Relaxed surfaces of Nb7S2 (I4/mmm)

Miller indices refer to the conventional cell with roughly a = 3.3 Å, c = 28.6 Å. A slab's termination, or an adsorbate's site, needn't be the most stable one. Unless it was free, the lattice is the bulk crystal's, which may come from another functional.

A (001) slab (Nb7S2), relaxed in r2SCAN+D4:
9
Lattice="3.3132 0 0 0 3.3132 0 0 0 26.683" pbc="T T F"
S 0 0 7.377
Nb 1.657 1.657 8.367
Nb 0 0 10.073
Nb 1.657 1.657 11.672
Nb 0 0 13.342
Nb 1.657 1.657 15.011
Nb 0 0 16.61
Nb 1.657 1.657 18.316
S 0 0 19.306
